Relaxed structures: amorphous Si85Al15 oxynitride with 50% N

A learned potential made each cell by melting and quenching, and DFT then relaxed it at 0 K.

A cell of the glass, with its volume free (Al6N30O30Si33), relaxed in r2SCAN+rVV10:
99
Lattice="10.6593 0 0 0 10.6593 0 0 0 10.6593" pbc="T T T"
N 9.048 8.281 0.165
N 1.708 1.053 0.358
Si 4.622 3.637 0.419
Al 0.331 2.352 0.462
O 9.101 2.01 0.744
O 6.098 10.519 0.737
N 4.318 2.108 1.014
O 0.443 3.821 1.333
N 6.582 6.939 1.371
O 4.174 8.334 1.436
O 5.58 4.381 1.526
N 9.294 5.906 1.457
Si 2.873 1.253 1.565
Si 9.622 9.018 1.57
Si 5.466 0.995 1.677
N 0.57 8.537 1.739
O 8.944 10.439 1.829
Si 8.512 1.31 2.123
Si 8.013 6.688 2.237
O 6.898 1.582 2.285
Si 10.56 5 2.268
Si 5.736 5.764 2.37
N 4.091 0.309 2.576
O 1.143 6.02 2.596
O 1.827 1.637 2.76
O 8.665 8.161 2.826
Al 3.915 9.146 2.935
Si 1.101 7.585 3.079
O 9.415 1.91 3.273
N 4.354 5.859 3.33
N 7.186 5.781 3.431
N 9.717 4.505 3.692
O 3.452 3.189 3.781
N 2.606 8.1 3.882
Si 2.129 2.289 4.22
Si 8.157 4.673 4.172
Si 4.062 4.51 4.436
Si 9.313 8.509 4.358
O 9.579 10.102 4.379
Al 4.417 0.749 4.48
Si 3.586 6.847 4.53
N 0.075 7.681 4.464
O 4.888 9.636 4.497
Si 9.843 2.869 4.553
O 0.859 3.159 4.597
O 5.812 1.665 4.822
N 8.01 3.362 5.133
N 2.82 1.187 5.308
N 2.87 5.444 5.296
N 5.414 4.328 5.421
O 8.158 8.161 5.41
Si 6.402 2.937 5.615
N 4.673 7.364 5.748
Si 10.056 0.152 5.802
O 10.021 1.737 5.764
Al 1.139 8.276 5.846
Si 4.953 8.992 6.046
N 0.877 10.054 6.243
Al 5.409 5.843 6.494
Si 2.356 0.201 6.632
O 8.758 10.451 6.734
Si 7.939 9.062 6.775
O 6.349 9.299 6.82
Si 2.41 5.634 6.916
N 3.824 9.906 6.932
N 1.465 7.045 7.136
O 6.343 2.615 7.182
O 6.925 6.202 7.175
O 9.541 5.728 7.462
O 3.926 5.444 7.74
O 1.385 4.719 7.824
Si 8.23 6.531 8.032
Si 0.373 6.04 8.105
N 8.666 8.233 8.05
N 2.412 0.683 8.326
Si 3.971 10.57 8.554
Si 6.13 2.395 8.734
N 5.491 0.74 8.957
N 10.505 1.767 9.371
O 7.626 2.477 9.389
Si 4.333 5.193 9.351
Si 9.27 9.247 9.367
Si 1.087 0.543 9.462
N 5.295 3.724 9.468
N 0.287 9.639 9.526
N 8.229 10.621 9.566
Si 8.885 1.53 9.738
N 7.833 6.195 9.672
N 0.056 6.541 9.686
O 6.498 8.678 9.747
O 3.954 9.431 9.713
N 4.925 6.714 9.881
Si 6.549 10.298 9.854
Si 6.52 7.134 10.305
O 2.436 7.439 10.312
Si 9.283 6.556 10.535
Si 3.885 8.004 10.529
Al 0.882 8.098 10.472
O 3.377 4.634 10.6

A cell of the glass, with its volume free (Al6N30O30Si33), relaxed in r2SCAN+rVV10:
99
Lattice="10.4697 0 0 0 10.4697 0 0 0 10.4697" pbc="T T T"
O 5.403 4.382 0.108
N 9.44 1.923 0.418
N 3.296 2.965 0.379
Si 6.847 5.057 0.385
N 7.463 10.052 0.362
O 0.778 3.841 0.57
Si 2.331 4.334 0.902
Si 2.832 1.451 0.996
N 2.758 8.91 1.431
Si 0.044 2.672 1.465
O 5.615 9.258 1.661
Si 6.824 10.436 1.858
N 1.394 1.697 1.954
N 7.315 4.481 2.015
O 6.676 1.589 2.057
N 10.248 5.864 2.088
N 3.941 0.77 2.187
O 9.495 8.808 2.202
Si 4.144 9.518 2.282
N 2.492 4.758 2.584
Si 8.888 4.955 2.64
Si 6.622 3.08 2.796
N 9.76 3.44 2.866
Si 9.833 7.35 2.885
Si 2.107 8.704 3.036
Si 1.234 5.744 3.146
N 5.042 3.203 3.343
N 1.057 7.461 3.341
O 7.369 9.781 3.261
O 9.244 0.908 3.359
Si 8.975 9.805 3.42
Si 1.581 1.243 3.579
Si 4.433 1.634 3.594
N 8.447 6.424 3.623
N 3.71 8.69 3.653
O 1.471 10.091 3.672
Al 3.502 4.037 4.008
Si 9.494 2.369 4.17
O 7.576 2.75 4.203
N 2.913 2.107 4.337
O 5.185 0.596 4.584
O 9.637 8.979 4.643
O 0.516 1.793 4.66
O 1.325 5.412 4.802
Si 7.218 6.568 4.831
O 5.402 6.671 4.893
Al 4.197 7.984 5.181
N 6.93 4.998 5.5
N 9.351 3.224 5.713
Si 7.671 3.513 5.747
N 3.879 4.694 5.785
N 7.484 7.872 5.829
N 2.476 7.819 5.964
Si 2.823 1.853 6.099
Si 5.367 5.418 6.097
Si 1.301 6.53 6.051
Si 9.137 8.298 6.065
Si 4.803 0.334 6.215
O 5.154 9.048 6.179
N 2.951 0.139 6.326
N 10.141 6.924 6.365
Si 1.955 9.308 6.49
O 4.375 1.996 6.551
N 1.822 3.068 6.769
Si 0.102 2.958 6.917
Si 6.82 9.172 6.93
O 6.918 2.904 7.023
N 8.548 9.632 6.987
Si 2.867 4.385 7.173
N 6.149 0.293 7.269
O 0.014 1.433 7.414
N 0.569 9.383 7.372
N 1.794 5.691 7.522
O 5.519 6.066 7.599
Si 9.614 0.14 7.849
Al 9.779 5.871 7.875
O 8.1 6.067 7.988
Si 6.669 1.657 8.081
O 9.985 3.974 8.155
O 3.81 4.037 8.443
O 6.645 8.322 8.406
Si 6.753 6.655 8.566
N 8.255 1.375 8.728
Si 0.382 8.699 8.923
O 0.065 7.049 9.12
O 5.574 2.17 9.202
Al 1.831 6.484 9.182
O 2.002 8.362 9.387
Al 8.976 3.034 9.454
N 9.907 9.947 9.489
Si 4.545 3.335 9.709
O 4.532 8.931 9.815
O 7.953 4.305 9.944
O 2.716 0.42 10.179
Si 8.737 0.513 10.218
N 6.657 6.696 10.293
Al 6.232 8.613 10.278
Si 3.066 9.29 10.301
O 2.541 5.656 10.466

A cell of the glass, with its volume free (Al6N30O30Si33), relaxed in r2SCAN+rVV10:
99
Lattice="10.5228 0 0 0 10.5228 0 0 0 10.5228" pbc="T T T"
Si 3.874 4.971 0.103
O 9.763 0 0.197
Si 6.319 4.763 0.185
Si 8.24 7.411 0.205
N 4.743 9.824 0.432
Si 6.133 1.699 0.503
Si 9.287 5.314 0.451
O 3.464 3.598 0.843
N 2.94 0.938 0.91
N 6.68 3.249 0.915
Si 2.239 2.544 1.046
N 5.138 5.726 1.012
N 9.619 6.853 1.119
N 7.165 8.442 1.074
N 9.784 3.993 1.301
Si 9.879 0.183 1.823
Si 4.166 0.106 1.897
N 5.403 1.297 2.029
O 0.649 9.804 2.166
O 8.412 10.306 2.382
N 1.59 3.177 2.569
Si 4.924 5.844 2.642
N 9.944 1.622 2.675
Al 6.318 2.745 2.732
Si 10.411 3.234 2.664
O 3.288 5.902 2.719
Si 7.482 9.073 2.796
Al 10.003 7.175 2.891
N 3.462 9.504 2.981
Si 1.755 9.275 3.249
O 5.735 4.46 3.349
N 1.174 7.638 3.378
O 5.513 7.07 3.457
O 8.714 8.236 3.601
O 7.493 1.994 3.744
Si 2.269 6.464 3.867
N 6.305 9.448 3.987
Si 9.029 1.875 4.141
Si 2.11 3.582 4.14
Al 4.606 8.486 4.057
N 9.602 3.571 4.182
O 3.685 3.693 4.188
O 1.575 5.133 4.488
O 9.43 6.225 4.513
O 1.554 10.129 4.631
O 3.283 7.308 4.844
Si 5.055 4.115 4.889
Si 8.944 4.787 5.148
N 1.685 2.477 5.308
O 5.564 2.628 5.278
Si 1.059 0.913 5.434
N 9.849 0.896 5.369
O 7.265 4.747 5.392
Al 9.026 7.817 5.402
Si 6.395 9.424 5.681
O 4.827 5.295 5.942
O 7.987 2.026 6.264
Al 4.133 6.864 6.346
N 4.893 8.613 6.258
N 7.618 8.445 6.361
Si 6.396 1.964 6.501
O 10.221 8.011 6.655
N 5.936 0.319 6.751
Si 9.33 1.392 6.93
N 9.04 4.894 6.904
N 1.437 0.824 7.117
Al 2.028 2.741 7.127
Si 7.264 4.79 7.084
O 10.17 2.64 7.59
O 3.685 2.767 7.701
N 6.402 3.302 7.651
N 1.429 4.454 7.675
O 6.826 6.234 7.732
O 3.035 6.774 7.65
Si 4.993 9.644 7.664
Si 10.293 4.266 7.837
Si 7.314 7.835 7.949
Si 1.9 10.159 8.086
O 8.975 0.364 8.15
Si 10.285 7.968 8.267
Si 1.986 5.872 8.46
N 3.53 10.195 8.539
Si 4.954 3.188 8.555
O 0.573 6.659 8.74
O 0.865 9.15 8.718
N 6.076 8.775 8.783
N 8.696 7.929 9.056
O 9.897 4.518 9.488
N 5.07 4.551 9.473
Si 8.674 0.699 9.736
O 4.942 1.786 9.69
O 8.895 2.282 9.908
O 2.581 5.674 9.982
Si 3.84 0.438 10.066
N 7.09 0.446 10.281
N 1.165 2.469 10.301
Si 10.206 3.074 10.404
Si 6.288 9.417 10.42
N 7.705 5.73 10.497

A cell of the glass, with its volume free (Al6N30O30Si33), relaxed in r2SCAN+rVV10:
99
Lattice="10.6227 0 0 0 10.6227 0 0 0 10.6227" pbc="T T T"
O 6.628 0.68 0.049
Si 5.668 7.111 0.01
Si 5.433 1.782 0.077
N 4.28 6.074 0.147
O 2.673 0.151 0.171
Si 4.156 4.35 0.165
Al 9.997 1.674 0.407
Si 9.761 9.383 0.371
N 0.843 2.909 0.462
Si 6.558 9.695 0.453
Si 2.894 7.033 0.598
O 10.008 5.381 0.846
O 10.477 8.063 1.096
N 3.445 8.437 1.308
N 10.001 0.128 1.445
O 9.122 2.9 1.417
O 4.66 1.445 1.453
Si 10.453 3.788 1.463
O 6.42 7.042 1.45
N 1.813 6.143 1.571
N 3.416 3.748 1.67
Si 0.157 6.646 1.77
N 6.03 9.659 2.165
Si 3.848 2.297 2.537
Si 2.281 4.736 2.51
Si 4.518 8.889 2.458
N 0.667 4.184 2.896
O 5.819 5.146 2.952
Si 6.287 6.681 3.015
Si 9.967 0.074 3.182
O 2.666 1.36 3.232
O 8.907 9.374 3.329
N 10.205 6.614 3.418
N 4.939 7.644 3.607
Al 7.071 9.162 3.615
O 3.321 9.435 3.713
N 4.892 2.825 3.795
N 7.583 7.327 3.809
O 9.418 1.429 3.994
Si 4.798 4.509 4.024
N 3.104 4.88 4
Si 10.427 5.008 4.122
Si 9.138 7.799 4.129
Si 2.302 0.107 4.195
N 0.677 10.157 4.226
O 9.105 4.096 4.426
Si 3.762 8.04 4.728
O 5.022 0.48 4.856
Si 8.801 2.594 5.016
O 2.485 7.125 4.956
Si 5.54 1.996 5.079
N 7.198 2.027 5.442
O 5.413 4.909 5.445
O 0.751 5.173 5.424
Si 2.339 5.55 5.399
N 6.895 9.433 5.418
N 9.469 8.536 5.688
O 2.62 0.25 5.797
Si 0.277 9.497 5.906
Si 5.434 9.949 5.957
N 4.203 8.792 6.172
O 4.729 2.529 6.581
Si 8.079 9.16 6.582
N 9.195 2.647 6.733
O 3.041 5.109 6.763
N 1.419 8.615 6.828
Si 2.815 9.587 6.849
O 0.103 0.164 6.934
Al 4.638 4.464 6.907
Si 7.815 1.61 7.063
N 8.306 0.016 7.44
O 5.477 0.135 7.356
O 7.662 8.154 7.783
Si 5.253 1.614 7.927
O 5.691 4.741 8.217
Si 9.813 0.201 8.319
N 6.774 2.278 8.259
Si 9.651 3.1 8.304
N 2.877 9.973 8.493
Al 1.289 8.766 8.705
O 1.803 1.959 8.771
N 0.228 4.217 8.762
Si 6.663 3.801 9.074
O 8.329 4.172 9.094
N 9.62 1.651 9.2
N 4.374 1.553 9.333
O 9.438 6.964 9.26
Si 8.017 7.75 9.31
Si 2.811 0.84 9.353
N 10.454 9.646 9.411
Si 1.487 3.362 9.59
Al 9.672 5.331 9.639
O 2.945 4.111 9.686
O 6.897 6.599 9.683
O 2.255 7.768 9.851
N 5.396 8.776 10.178
Al 3.556 9.28 10.261
N 5.723 3.506 10.54
N 8.096 8.984 10.595

A cell of the glass, with its volume free (Al6N30O30Si33), relaxed in r2SCAN+rVV10:
99
Lattice="10.5459 0 0 0 10.5459 0 0 0 10.5459" pbc="T T T"
O 5.899 2.722 0.152
N 3.388 2.925 0.189
O 6.044 6.941 0.237
Si 7.231 1.854 0.532
O 8.149 8.937 0.491
O 5.23 9.69 0.489
N 8.474 3.024 0.616
Si 3.595 9.168 0.887
Si 0.892 4.911 1.122
N 1.546 6.496 1.145
O 1.26 1.656 1.174
Al 6.976 9.787 1.396
Si 3.572 3.464 1.833
Si 5.546 7.283 1.795
N 3.876 7.717 1.792
N 7.251 0.934 1.949
O 2.14 4.231 1.949
O 9.997 4.878 1.949
Si 8.956 3.619 2.126
N 2.789 10.104 2.085
Si 2.111 1.077 2.408
O 4.895 4.078 2.547
Si 2.449 7.044 2.536
O 6.307 8.637 2.518
O 3.319 2.182 2.847
N 9.535 2.344 3.015
O 7.578 4.004 3.074
N 6.123 6.35 3.054
N 1.121 8.173 3.232
Si 8.28 1.217 3.271
Si 6.082 4.776 3.474
O 9.201 10.455 3.613
Si 1.996 9.635 3.679
Si 10.347 7.284 3.843
N 1.387 0.744 3.92
N 2.887 6.205 3.94
N 8.775 7.772 3.88
Al 6.821 7.774 4.097
Al 0.152 2.477 4.426
N 7.301 1.735 4.615
N 1.588 3.564 4.601
Si 8.833 9.286 4.636
Si 1.759 5.212 4.741
N 0.124 5.884 4.671
Al 3.09 2.497 4.828
Si 7.75 3.333 4.913
N 3.074 9.104 4.882
O 7.242 9.501 4.912
O 4.144 1.113 5.178
N 6.523 4.558 5.186
N 9.335 3.524 5.46
Al 3.22 7.35 5.526
O 4.014 3.808 5.729
Al 6.685 0.444 5.768
N 5.96 7.311 5.769
Si 9.709 5.117 5.929
O 9.725 9.207 5.944
Si 3.744 10.287 5.918
O 2.19 5.993 6.251
Si 6.644 5.869 6.402
O 5.323 9.891 6.379
N 8.32 5.883 6.608
O 2.449 2.282 6.783
O 0.409 0.598 7.025
Si 5.367 8.322 7.064
O 7.553 0.811 7.213
Si 3.542 3.48 7.212
N 3.772 7.857 7.271
Si 10.462 9.571 7.361
N 2.975 10.396 7.449
N 10.519 5.395 7.457
Si 1.829 1.054 7.641
N 1.063 8.462 7.728
Si 1.59 5.645 7.781
O 2.588 4.408 8.101
O 6.167 6.079 8.068
Si 2.631 8.83 8.138
O 4.717 3.069 8.249
Si 9.008 5.861 8.187
Si 8.392 0.695 8.576
N 6.059 8.729 8.63
N 9.305 9.802 8.631
O 9.334 2.017 8.887
O 8.652 4.56 9.087
N 8.389 7.154 9.136
O 1.682 1.563 9.155
O 1.736 6.402 9.173
O 4.628 0.791 9.298
Si 6.653 7.169 9.258
Si 5.786 10.215 9.503
Si 4.661 2.383 9.718
N 7.2 0.616 9.837
Si 9.445 3.359 9.802
Si 9.125 8.565 9.821
N 2.742 8.741 9.982
N 0.543 3.814 10.327
Si 1.485 7.541 10.283
Si 1.711 2.533 10.422
O 0.017 8.172 10.425

A cell of the glass, with its volume free (Al5N31O31Si35), relaxed in r2SCAN+rVV10:
102
Lattice="10.6028 0 0 0 10.6028 0 0 0 10.6028" pbc="T T T"
Si 7.218 3.587 0.04
N 5.328 7.465 0.04
N 1.417 2.942 0.117
N 3.97 5.057 0.122
Si 2.213 1.415 0.237
Si 9.727 7.225 0.244
Al 10.175 2.843 0.285
Si 4.032 8.637 0.321
O 2.353 8.448 0.45
N 9.355 0.942 0.534
Si 6.917 8.016 0.462
O 7.066 2.192 0.926
N 6.543 4.679 1.265
Al 4.429 1.706 1.563
Si 4.825 4.771 1.617
N 2.78 0.816 1.677
Si 8.439 1.764 1.744
O 10.059 6.939 1.773
N 4.307 9.202 1.878
N 9.515 3.094 1.989
O 7.216 8.403 1.986
N 4.016 3.365 2.135
O 5.527 0.81 2.544
Si 2.857 9.983 2.55
O 1.411 9.195 2.655
Si 6.798 5.057 3.001
N 5.182 5.685 3.114
O 8.091 1.113 3.175
Si 5.206 9.976 3.215
Si 10.425 3.516 3.327
Si 9.588 6.484 3.305
Si 3 3.569 3.443
N 7.928 6.206 3.491
N 1.46 2.927 3.59
O 10.434 5.146 3.63
O 2.743 5.144 3.692
Al 7.516 8.045 3.712
O 10.252 0.023 3.888
O 6.744 3.621 3.901
Si 0.414 9.211 3.932
N 3.676 10.098 4.106
O 3.507 7.499 4.233
N 9.718 8.049 4.187
Si 3.979 5.972 4.344
N 6.403 9.409 4.341
Si 9.149 1.099 4.409
N 9.89 2.611 4.731
O 4.135 3.107 4.763
Si 5.82 2.903 5.02
Si 3.152 8.808 5.106
Si 0.971 2.568 5.227
N 1.449 9.067 5.315
O 5.909 1.333 5.355
O 1.465 1.105 5.556
Si 6.691 10.512 5.627
N 8.31 0.424 5.769
N 4.043 5.528 6.037
O 7.835 7.541 6.067
Al 9.55 8.562 6.146
N 1.755 3.589 6.3
Al 3.606 3.668 6.442
O 6.042 3.768 6.409
Si 1.285 10.394 6.432
N 3.652 8.332 6.705
N 10.329 10.122 6.976
Si 8.474 6.467 7.087
Si 3.334 6.67 7.063
Si 9.232 0.779 7.226
O 6.399 9.861 7.151
N 1.665 6.24 7.252
O 2.576 10.579 7.438
N 8.105 4.914 7.544
N 9.804 7.328 7.507
N 9.525 2.309 7.632
O 4.229 2.473 7.563
Si 1.408 4.589 7.56
Si 6.487 4.408 7.851
Si 3.068 9.172 8.086
Si 9.224 3.747 8.341
O 10.601 4.607 8.29
Si 0.674 7.124 8.302
O 5.845 5.769 8.488
O 8.398 0.125 8.601
N 1.512 8.569 8.615
O 2.61 4.247 8.659
O 3.645 6.81 8.687
Si 6.744 10.237 8.691
Si 4.958 2.182 8.946
O 5.742 0.784 9.095
N 6.224 3.354 9.19
O 4.001 9.427 9.427
Si 4.758 6.184 9.651
O 0.245 6.637 9.866
N 8.803 3.753 10.002
O 1.374 0.225 10.081
Si 1.238 9.219 10.131
N 7.279 9.436 10.137
Si 2.872 3.762 10.194
Si 8.825 10.265 10.244
N 3.796 2.189 10.252
O 8.161 7.029 10.517
O 10.091 8.979 10.482
